Relaxed structures: Fm-3m MgS(100) on Cmce Bi2TeO6(010)

2 cells of MgS(100) on 1 of Bi2TeO6(010), with [010] along [100]; the film is strained by +3.7% and +3.5% in the plane and −1.8% along its normal. The learned potential PET-MAD placed the film on the substrate, for up to three pairs of terminations. DFT then relaxed up to 6 Å on each side of the interface, with the rest of the substrate held and the rest of the film rigid, and the same atoms of each slab alone.

The interface (12 Bi, 14 Mg, 36 O, 14 S and 6 Te atoms), relaxed in r2SCAN+rVV10:
82
Lattice="5.362 0 0 0 5.3732 0 0 0 56" pbc="T T F"
O 1.271 0.973 7.064
O 3.954 1.718 7.062
Bi 2.907 0.309 8.113
Bi 0.225 2.377 8.121
O 5.21 0.562 9.386
O 2.529 2.119 9.389
O 4.227 3.772 10.704
O 1.545 4.286 10.703
Te 5.325 0.004 11.195
Te 2.643 2.679 11.196
O 3.744 1.099 11.662
O 1.063 1.587 11.659
O 2.681 3.08 13.032
O 0 4.98 13.032
Bi 0 2.739 14.046
Bi 2.681 5.321 14.046
O 1.341 4.03 15.314
O 4.021 4.03 15.314
O 1.341 1.343 15.352
O 4.021 1.343 15.352
Bi 0 0.052 16.62
Bi 2.681 2.635 16.62
O 2.681 0.393 17.634
O 0 2.293 17.634
O 1.341 4.03 19.014
O 4.021 4.03 19.014
Te 2.681 0 19.456
Te 0 2.687 19.456
O 1.341 1.343 19.898
O 4.021 1.343 19.898
O 0 3.08 21.278
O 2.681 4.98 21.278
Bi 2.681 2.739 22.292
Bi 0 5.321 22.292
O 1.341 1.343 23.598
O 4.021 1.343 23.598
O 1.341 4.03 23.56
O 4.021 4.03 23.56
Bi 2.681 0.052 24.866
Bi 0 2.635 24.866
O 0 0.393 25.88
O 2.681 2.293 25.88
O 4.252 3.829 27.199
O 1.57 4.232 27.199
Te 2.709 2.707 27.703
Te 0.028 5.354 27.703
O 3.862 1.133 28.234
O 1.18 1.555 28.234
O 2.852 3.36 29.457
O 0.172 4.701 29.457
Bi 4.8 2.936 30.835
Bi 2.12 5.127 30.835
O 1.412 3.284 31.645
O 4.093 4.779 31.644
S 1.562 0.166 33.593
S 4.243 2.524 33.593
Mg 1.622 2.785 33.57
Mg 4.303 5.279 33.57
Mg 1.613 0.037 36.149
S 1.604 2.727 36.138
Mg 4.294 2.654 36.149
S 4.285 5.337 36.138
S 1.605 0.002 38.69
Mg 4.286 0.002 38.69
Mg 1.605 2.688 38.69
S 4.286 2.688 38.69
Mg 1.605 0.002 41.233
S 4.286 0.002 41.233
S 1.605 2.688 41.233
Mg 4.286 2.688 41.233
S 1.605 0.002 43.777
Mg 4.286 0.002 43.777
Mg 1.605 2.688 43.777
S 4.286 2.688 43.777
S 1.604 2.685 46.294
S 4.285 5.372 46.294
Mg 1.609 0.004 46.362
Mg 4.29 2.69 46.362
Mg 4.287 0.005 48.759
Mg 1.606 2.691 48.759
S 4.286 2.686 48.933
S 1.605 5.373 48.933

The strained slab of Fm-3m MgS(100) alone (14 Mg and 14 S atoms), relaxed in r2SCAN+rVV10:
28
Lattice="5.362 0 0 0 5.3732 0 0 0 28.8" pbc="T T F"
S 1.615 0.003 6.701
S 4.296 2.689 6.701
Mg 4.295 0.006 6.874
Mg 1.614 2.693 6.874
Mg 1.615 0.004 9.271
S 4.296 0.002 9.339
S 1.615 2.689 9.339
Mg 4.296 2.691 9.271
S 1.615 0.005 11.856
Mg 4.296 0.005 11.856
Mg 1.615 2.692 11.856
S 4.296 2.692 11.856
Mg 1.615 0.005 14.4
S 4.296 0.005 14.4
S 1.615 2.692 14.4
Mg 4.296 2.692 14.4
S 1.615 0.005 16.943
Mg 4.296 0.005 16.943
Mg 1.615 2.692 16.943
S 4.296 2.692 16.943
Mg 1.619 0.007 19.529
S 4.295 0.002 19.461
S 1.614 2.688 19.461
Mg 4.3 2.694 19.529
Mg 4.297 0.008 21.926
Mg 1.616 2.695 21.926
S 1.615 0.003 22.099
S 4.296 2.689 22.099
